Relaxed structures: Pm-3m SrMg(110) on Pbcn Rh2S3(100)

3 cells of SrMg(110) on 2 of Rh2S3(100), with [1-10] along [010]; the film is strained by +1.3% and −2.0% in the plane and +0.6% along its normal. The learned potential PET-MAD placed the film on the substrate, for up to three pairs of terminations. DFT then relaxed up to 6 Å on each side of the interface, with the rest of the substrate held and the rest of the film rigid, and the same atoms of each slab alone.

The interface (12 Mg, 48 Rh, 72 S and 12 Sr atoms), relaxed in r2SCAN+rVV10:
144
Lattice="5.9894 0 0 0 12.2892 0 0 0 48" pbc="T T F"
S 3.631 0.635 6.63
S 2.353 3.712 6.628
S 3.631 6.779 6.63
S 2.353 9.856 6.628
Rh 4.384 2.778 7.148
Rh 1.596 5.851 7.148
Rh 4.384 8.923 7.148
Rh 1.596 11.995 7.148
S 0.33 1.489 7.867
S 5.654 4.557 7.865
S 0.33 7.633 7.867
S 5.654 10.701 7.865
Rh 4.485 0.188 8.832
Rh 1.502 3.262 8.835
Rh 4.485 6.332 8.832
Rh 1.502 9.406 8.835
S 3.618 2.393 9.257
S 2.368 5.468 9.257
S 3.618 8.537 9.257
S 2.368 11.613 9.257
S 0.655 2.417 10.861
S 5.334 5.49 10.861
S 0.655 8.561 10.861
S 5.334 11.634 10.861
Rh 1.482 0.196 11.242
Rh 4.507 3.269 11.244
Rh 1.482 6.341 11.242
Rh 4.507 9.413 11.244
S 3.283 1.536 12.153
S 2.706 4.608 12.153
S 3.283 7.681 12.153
S 2.706 10.753 12.153
Rh 1.489 2.872 13.059
Rh 4.5 5.944 13.059
Rh 1.489 9.016 13.059
Rh 4.5 12.088 13.059
S 0.654 0.655 13.44
S 5.335 3.727 13.44
S 0.654 6.799 13.44
S 5.335 9.871 13.44
S 3.648 0.655 15.108
S 2.341 3.727 15.108
S 3.648 6.799 15.108
S 2.341 9.871 15.108
Rh 4.484 2.872 15.49
Rh 1.505 5.944 15.49
Rh 4.484 9.016 15.49
Rh 1.505 12.088 15.49
S 0.288 1.536 16.396
S 5.701 4.608 16.396
S 0.288 7.681 16.396
S 5.701 10.753 16.396
Rh 4.484 0.201 17.301
Rh 1.505 3.273 17.301
Rh 4.484 6.345 17.301
Rh 1.505 9.418 17.301
S 3.648 2.418 17.683
S 2.341 5.49 17.683
S 3.648 8.562 17.683
S 2.341 11.635 17.683
S 0.654 2.418 19.351
S 5.335 5.49 19.351
S 0.654 8.562 19.351
S 5.335 11.635 19.351
Rh 1.489 0.201 19.733
Rh 4.5 3.273 19.733
Rh 1.489 6.345 19.733
Rh 4.5 9.418 19.733
S 3.283 1.536 20.638
S 2.706 4.608 20.638
S 3.283 7.681 20.638
S 2.706 10.753 20.638
Rh 1.489 2.872 21.544
Rh 4.5 5.944 21.544
Rh 1.489 9.016 21.544
Rh 4.5 12.088 21.544
S 0.654 0.655 21.926
S 5.335 3.727 21.926
S 0.654 6.799 21.926
S 5.335 9.871 21.926
S 3.648 0.655 23.594
S 2.341 3.727 23.594
S 3.648 6.799 23.594
S 2.341 9.871 23.594
Rh 4.484 2.872 23.976
Rh 1.505 5.944 23.976
Rh 4.484 9.016 23.976
Rh 1.505 12.088 23.976
S 0.288 1.536 24.881
S 5.701 4.608 24.881
S 0.288 7.681 24.881
S 5.701 10.753 24.881
Rh 4.482 0.212 25.765
Rh 1.518 3.28 25.804
Rh 4.479 6.343 25.792
Rh 1.517 9.408 25.79
S 3.651 2.407 26.193
S 2.347 5.469 26.199
S 3.647 8.544 26.196
S 2.344 11.626 26.183
S 5.41 11.682 27.688
S 5.342 5.519 27.847
S 0.644 8.511 27.783
S 0.611 2.474 27.861
Rh 1.446 0.308 28.148
Rh 4.472 3.337 28.158
Rh 1.461 6.352 28.204
Rh 4.513 9.406 28.182
S 3.329 1.492 29.121
S 3.347 7.535 29.228
S 2.568 10.76 29.2
S 2.608 4.474 29.262
Rh 4.498 11.921 29.688
Rh 1.414 8.738 29.885
Rh 1.446 2.497 30.04
Rh 4.559 5.709 30.027
S 5.404 9.938 30.4
S 5.652 3.825 31.037
Mg 1.395 11.068 31.294
Sr 1.556 6.064 31.393
Sr 4.431 1.359 32.023
S 1.485 0.908 32.321
Sr 4.57 8.259 32.359
S 1.714 8.855 32.438
Mg 1.311 3.247 32.916
Mg 4.414 4.796 33.017
Sr 1.759 0.787 35.34
Sr 1.749 8.951 35.332
Mg 4.845 2.912 35.413
Mg 4.737 11.009 35.472
Mg 4.814 6.804 35.558
Sr 1.829 4.937 35.699
Sr 4.757 0.779 38.451
Mg 1.769 2.827 38.529
Sr 4.757 4.876 38.451
Mg 1.769 6.924 38.529
Sr 4.757 8.972 38.451
Mg 1.769 11.02 38.529
Mg 4.753 2.828 41.296
Mg 4.753 6.925 41.296
Mg 4.753 11.021 41.296
Sr 1.761 0.781 41.452
Sr 1.761 4.877 41.452
Sr 1.761 8.974 41.452

The strained slab of Pm-3m SrMg(110) alone (12 Mg and 12 Sr atoms), relaxed in r2SCAN+rVV10:
24
Lattice="5.9894 0 0 0 12.2892 0 0 0 22.4" pbc="T T F"
Sr 4.831 0.746 6.655
Sr 4.831 4.843 6.655
Sr 4.831 8.939 6.655
Mg 1.836 2.794 6.885
Mg 1.836 6.891 6.885
Mg 1.836 10.987 6.885
Mg 4.832 2.794 9.563
Mg 4.832 6.891 9.563
Mg 4.832 10.987 9.563
Sr 1.838 0.746 9.707
Sr 1.838 4.842 9.707
Sr 1.838 8.938 9.707
Sr 4.834 0.746 12.669
Mg 1.846 2.794 12.747
Sr 4.834 4.842 12.669
Mg 1.846 6.89 12.747
Sr 4.834 8.939 12.669
Mg 1.846 10.986 12.747
Mg 4.83 2.795 15.514
Mg 4.83 6.891 15.514
Mg 4.83 10.988 15.514
Sr 1.838 0.748 15.67
Sr 1.838 4.844 15.67
Sr 1.838 8.94 15.67
